Relaxed crystal structures

Ta3Fe2Si (P-3m1), relaxed in r2SCAN:
{"group": "P-3m1", "cell": {"a": 4.406, "c": 5.298}, "sites": [["Ta", "1a", 0, 0, 0], ["Ta", "2d", "1/3", "2/3", 0.3199], ["Fe", "2d", "1/3", "2/3", 0.8246], ["Si", "1b", 0, 0, 0.5]]}

Ta3Fe2Si (Fd-3m), relaxed in r2SCAN:
{"group": "Fd-3m", "origin": 2, "cell": {"a": 11.172}, "sites": [["Ta", "48f", 0.3248, 0.125, 0.125], ["Fe", "32e", 0.2938, 0.2938, 0.2938], ["Si", "16d", 0.5, 0.5, 0.5]]}

Ta3Fe2Si (C2/m), relaxed in r2SCAN:
{"group": "C2/m", "cell": {"a": 8.544, "b": 14.649, "c": 18.228, "beta": 98.69}, "sites": [["Ta", "2a", 0, 0, 0], ["Ta", "4g", 0, 0.3335, 0], ["Ta", "4i", 0.6754, 0, 0.024], ["Ta", "8j", 0.6752, 0.3333, 0.0239], ["Si", "4i", 0.2163, 0, 0.1203], ["Si", "8j", 0.2161, 0.3333, 0.1205], ["Fe", "8j", 0.9591, 0.0847, 0.117], ["Fe", "8j", 0.959, 0.2487, 0.117], ["Fe", "8j", 0.9591, 0.418, 0.1171], ["Ta", "4i", 0.7299, 0, 0.1805], ["Ta", "8j", 0.7299, 0.3334, 0.1807], ["Ta", "4i", 0.0853, 0, 0.2528], ["Ta", "8j", 0.0864, 0.3333, 0.2536], ["Ta", "4i", 0.4197, 0, 0.2539], ["Ta", "8j", 0.4188, 0.3333, 0.2534], ["Ta", "4i", 0.7764, 0, 0.3228], ["Ta", "8j", 0.7769, 0.3331, 0.3233], ["Si", "4i", 0.2927, 0, 0.3844], ["Si", "8j", 0.2955, 0.3336, 0.3878], ["Fe", "8j", 0.0484, 0.0833, 0.3909], ["Fe", "8j", 0.049, 0.2503, 0.3906], ["Fe", "8j", 0.0478, 0.4166, 0.3914], ["Ta", "4i", 0.825, 0, 0.4754], ["Ta", "8j", 0.8255, 0.3332, 0.4756], ["Si", "2d", 0, 0.5, 0.5], ["Fe", "4h", 0, 0.1669, 0.5]]}

Ta3Fe2Si (C2/m), relaxed in r2SCAN:
{"group": "C2/m", "cell": {"a": 8.5, "b": 14.582, "c": 14.282, "beta": 101.58}, "sites": [["Si", "2a", 0, 0, 0], ["Fe", "4g", 0, 0.333, 0], ["Ta", "4i", 0.3435, 0, 0.0315], ["Ta", "8j", 0.344, 0.3334, 0.031], ["Si", "4i", 0.8809, 0, 0.1499], ["Si", "8j", 0.8808, 0.3336, 0.1456], ["Fe", "8j", 0.1301, 0.0834, 0.1403], ["Fe", "8j", 0.1317, 0.2498, 0.1413], ["Fe", "8j", 0.131, 0.4166, 0.1409], ["Ta", "4i", 0.4094, 0, 0.227], ["Ta", "8j", 0.4096, 0.3332, 0.2266], ["Ta", "4i", 0.1063, 0, 0.3202], ["Ta", "8j", 0.106, 0.3333, 0.321], ["Ta", "4i", 0.7728, 0, 0.3207], ["Ta", "8j", 0.7735, 0.3333, 0.32], ["Ta", "4i", 0.4693, 0, 0.4078], ["Ta", "8j", 0.4694, 0.3334, 0.4078], ["Si", "2c", 0, 0, 0.5], ["Si", "4h", 0, 0.3333, 0.5], ["Fe", "4f", 0.25, 0.25, 0.5], ["Fe", "8j", 0.2499, 0.0833, 0.4998]]}

Ta3Fe2Si (Cmcm), relaxed in r2SCAN:
{"group": "Cmcm", "cell": {"a": 4.905, "b": 8.743, "c": 8.176}, "sites": [["Ta", "4a", 0, 0, 0], ["Ta", "8f", 0, 0.3304, 0.0619], ["Si", "4c", 0, 0.8127, 0.25], ["Fe", "8g", 0.2596, 0.0788, 0.25]]}

Ta3Fe2Si (P2/m), relaxed in r2SCAN:
{"group": "P2/m", "cell": {"a": 9.457, "b": 14.682, "c": 8.124, "beta": 90.26}, "sites": [["Ta", "1d", 0.5, 0, 0], ["Ta", "2j", 0.5, 0.3333, 0], ["Si", "1c", 0, 0, 0.5], ["Fe", "2k", 0, 0.3331, 0.5], ["Fe", "4o", 0.1769, 0.0851, 0.347], ["Fe", "4o", 0.1783, 0.2477, 0.345], ["Fe", "4o", 0.1776, 0.4186, 0.3455], ["Fe", "4o", 0.6879, 0.0868, 0.1603], ["Fe", "4o", 0.6889, 0.2472, 0.1614], ["Fe", "4o", 0.6888, 0.4197, 0.1612], ["Si", "2m", 0.236, 0, 0.0981], ["Si", "4o", 0.2368, 0.3335, 0.0975], ["Si", "2m", 0.7418, 0, 0.4055], ["Si", "4o", 0.7479, 0.3333, 0.4073], ["Ta", "2n", 0.1298, 0.5, 0.049], ["Ta", "4o", 0.13, 0.1668, 0.0487], ["Ta", "2n", 0.6309, 0.5, 0.4501], ["Ta", "4o", 0.6313, 0.1666, 0.4509], ["Ta", "2m", 0.9548, 0, 0.1645], ["Ta", "4o", 0.9545, 0.3331, 0.1648], ["Ta", "2m", 0.4467, 0, 0.3425], ["Ta", "4o", 0.4495, 0.3332, 0.3425], ["Ta", "2n", 0.4109, 0.5, 0.1606], ["Ta", "4o", 0.4114, 0.1669, 0.1597], ["Ta", "2n", 0.9137, 0.5, 0.345], ["Ta", "4o", 0.9132, 0.166, 0.3453]]}

Ta3Fe2Si (C2), relaxed in r2SCAN:
{"group": "C2", "cell": {"a": 8.476, "b": 14.632, "c": 14.22, "beta": 101.34}, "sites": [["Si", "2a", 0, -0.0059, 0], ["Fe", "2a", 0, 0.3353, 0], ["Fe", "2a", 0, 0.6679, 0], ["Ta", "4c", 0.3417, 0.0023, 0.029], ["Ta", "4c", 0.3432, 0.3346, 0.0302], ["Ta", "4c", 0.3456, 0.6677, 0.029], ["Fe", "4c", 0.8815, -0.0003, 0.1423], ["Fe", "4c", 0.8805, 0.3322, 0.1414], ["Fe", "4c", 0.8813, 0.6656, 0.1415], ["Si", "4c", 0.1342, 0.0841, 0.1481], ["Si", "4c", 0.1322, 0.4168, 0.1423], ["Si", "4c", 0.1311, 0.7509, 0.1423], ["Fe", "4c", 0.1308, 0.2494, 0.1427], ["Fe", "4c", 0.1314, 0.5825, 0.1435], ["Fe", "4c", 0.1323, 0.9168, 0.1434], ["Ta", "4c", 0.4085, -0.0012, 0.2258], ["Ta", "4c", 0.4085, 0.3328, 0.2263], ["Ta", "4c", 0.4075, 0.6659, 0.2258], ["Ta", "4c", 0.1077, -0.0006, 0.3206], ["Ta", "4c", 0.1079, 0.3331, 0.3204], ["Ta", "4c", 0.1079, 0.6666, 0.3207], ["Ta", "4c", 0.7732, 0.0001, 0.3202], ["Ta", "4c", 0.7736, 0.3334, 0.32], ["Ta", "4c", 0.7742, 0.6668, 0.3216], ["Ta", "4c", 0.4697, -0.0001, 0.4076], ["Ta", "4c", 0.4695, 0.3332, 0.4076], ["Ta", "4c", 0.4695, 0.6666, 0.4076], ["Si", "2b", 0, 0, 0.5], ["Si", "2b", 0, 0.3332, 0.5], ["Si", "2b", 0, 0.6665, 0.5], ["Fe", "4c", 0.2503, 0.0832, 0.501], ["Fe", "4c", 0.2498, 0.2498, 0.4995], ["Fe", "4c", 0.2503, 0.4164, 0.5005]]}

Ta3Fe2Si (P-1), relaxed in r2SCAN:
{"group": "P-1", "cell": {"a": 14.717, "b": 4.866, "c": 14.256, "alpha": 89.98, "beta": 100.02, "gamma": 119.83}, "sites": [["Fe", "1a", 0, 0, 0], ["Fe", "2i", 0.3335, -0.0004, 0.0001], ["Ta", "2i", 0.2294, 0.343, 0.0306], ["Ta", "2i", 0.5631, 0.3451, 0.0305], ["Ta", "2i", 0.8963, 0.3453, 0.0308], ["Si", "2i", 0.255, 0.8827, 0.1456], ["Si", "2i", 0.5885, 0.8829, 0.1456], ["Si", "2i", 0.9219, 0.8831, 0.1461], ["Fe", "2i", 0.0885, 0.3833, 0.1411], ["Fe", "2i", 0.4218, 0.3832, 0.1416], ["Fe", "2i", 0.7549, 0.3827, 0.1412], ["Fe", "2i", 0.0882, 0.8817, 0.1409], ["Fe", "2i", 0.4216, 0.8822, 0.141], ["Fe", "2i", 0.755, 0.8826, 0.1409], ["Ta", "2i", 0.2732, 0.41, 0.2263], ["Ta", "2i", 0.6067, 0.4103, 0.2263], ["Ta", "2i", 0.94, 0.4103, 0.2264], ["Ta", "2i", 0.0714, 0.1082, 0.3214], ["Ta", "2i", 0.4045, 0.1082, 0.3201], ["Ta", "2i", 0.7378, 0.106, 0.3216], ["Ta", "2i", 0.1826, 0.7754, 0.3198], ["Ta", "2i", 0.5153, 0.7718, 0.3183], ["Ta", "2i", 0.8489, 0.7727, 0.3196], ["Ta", "2i", 0.3132, 0.4714, 0.4076], ["Ta", "2i", 0.6462, 0.4682, 0.4076], ["Ta", "2i", 0.9799, 0.4701, 0.408], ["Si", "1b", 0, 0, 0.5], ["Si", "2i", 0.3289, 0.0011, 0.4997], ["Fe", "2i", 0.1663, 0.0027, 0.5], ["Fe", "2i", 0.166, 0.5006, 0.5001], ["Si", "1f", 0.5, 0, 0.5], ["Fe", "1h", 0.5, 0.5, 0.5]]}

Ta3Fe2Si (Pm), relaxed in r2SCAN:
{"group": "Pm", "cell": {"a": 8.493, "b": 4.864, "c": 19.187, "beta": 98.56}, "sites": [["Fe", "1a", 0, 0, 0], ["Fe", "1b", 0.4999, 0.5, 0], ["Ta", "1a", 0.3412, 0, 0.023], ["Ta", "1a", 0.39, 0, 0.1671], ["Ta", "1a", 0.4339, 0, 0.3026], ["Si", "1a", 0.4888, 0, 0.4344], ["Ta", "1a", 0.5198, 0, 0.5629], ["Ta", "1a", 0.5662, 0, 0.6996], ["Ta", "1a", 0.6093, 0, 0.8329], ["Ta", "1a", 0.6578, 0, 0.9773], ["Ta", "1b", 0.8411, 0.5, 0.0221], ["Ta", "1b", 0.8897, 0.5, 0.1662], ["Ta", "1b", 0.9329, 0.5, 0.2988], ["Ta", "1b", 0.9769, 0.5, 0.4329], ["Ta", "1b", 0.0214, 0.5, 0.5651], ["Ta", "1b", 0.0659, 0.5, 0.6999], ["Ta", "1b", 0.1098, 0.5, 0.8333], ["Ta", "1b", 0.1581, 0.5, 0.9775], ["Si", "1a", 0.8696, 0, 0.1072], ["Si", "1a", 0.956, 0, 0.3667], ["Si", "1a", 0.0431, 0, 0.6306], ["Si", "1a", 0.1297, 0, 0.8925], ["Si", "1b", 0.3696, 0.5, 0.1072], ["Si", "1b", 0.4551, 0.5, 0.3633], ["Si", "1b", 0.5438, 0.5, 0.6326], ["Si", "1b", 0.6295, 0.5, 0.8924], ["Fe", "2c", 0.1197, 0.2504, 0.1039], ["Fe", "2c", 0.62, 0.2496, 0.104], ["Fe", "2c", 0.2109, 0.2499, 0.3694], ["Fe", "2c", 0.7028, 0.25, 0.3688], ["Fe", "2c", 0.2939, 0.2496, 0.6315], ["Fe", "2c", 0.7925, 0.2494, 0.6313], ["Fe", "2c", 0.3796, 0.2495, 0.8963], ["Fe", "2c", 0.8796, 0.2504, 0.8961], ["Ta", "1a", 0.079, 0, 0.2363], ["Ta", "1a", 0.7443, 0, 0.235], ["Ta", "1b", 0.5776, 0.5, 0.2358], ["Ta", "1b", 0.2453, 0.5, 0.2348], ["Ta", "1a", 0.1667, 0, 0.4987], ["Ta", "1a", 0.8317, 0, 0.4982], ["Ta", "1b", 0.6645, 0.5, 0.502], ["Ta", "1b", 0.3357, 0.5, 0.502], ["Ta", "1a", 0.2543, 0, 0.7645], ["Ta", "1a", 0.921, 0, 0.7633], ["Ta", "1b", 0.7544, 0.5, 0.7648], ["Ta", "1b", 0.421, 0.5, 0.7636]]}

Ta3Fe2Si (Pc), relaxed in r2SCAN:
{"group": "Pc", "cell": {"a": 16.645, "b": 4.915, "c": 8.588, "beta": 90.11}, "sites": [["Ta", "2a", 0, 0.243, 0], ["Ta", "2a", 0.0871, 0.2488, 0.6649], ["Ta", "2a", 0.0866, 0.2451, 0.3426], ["Ta", "2a", 0.17, 0.2447, 0.003], ["Ta", "2a", 0.2661, 0.2449, 0.5042], ["Ta", "2a", 0.3551, 0.2488, 0.8406], ["Ta", "2a", 0.3561, 0.2485, 0.1692], ["Ta", "2a", 0.4267, 0.2494, 0.5039], ["Ta", "2a", 0.5914, 0.2487, 0.5058], ["Ta", "2a", 0.6458, 0.2509, 0.1728], ["Ta", "2a", 0.8213, 0.2488, 0.1674], ["Ta", "2a", 0.8904, 0.2485, 0.504], ["Fe", "2a", 0.2203, -0.0006, 0.254], ["Fe", "2a", 0.5003, 0.0006, 0.2533], ["Fe", "2a", 0.5007, 0.4995, 0.2532], ["Fe", "2a", 0.6177, 0.2492, 0.8381], ["Fe", "2a", 0.7342, 0.4968, 0.4255], ["Fe", "2a", 0.735, 0.0039, 0.4249], ["Fe", "2a", 0.8489, 0.2522, 0.8453], ["Fe", "2a", 0.9539, 0.0002, 0.2468], ["Si", "2a", 0.2201, 0.5015, 0.7537], ["Si", "2a", 0.499, 0.2505, 0.0054], ["Si", "2a", 0.7369, 0.2493, 0.67], ["Si", "2a", 0.9553, 0.4945, 0.2503]]}
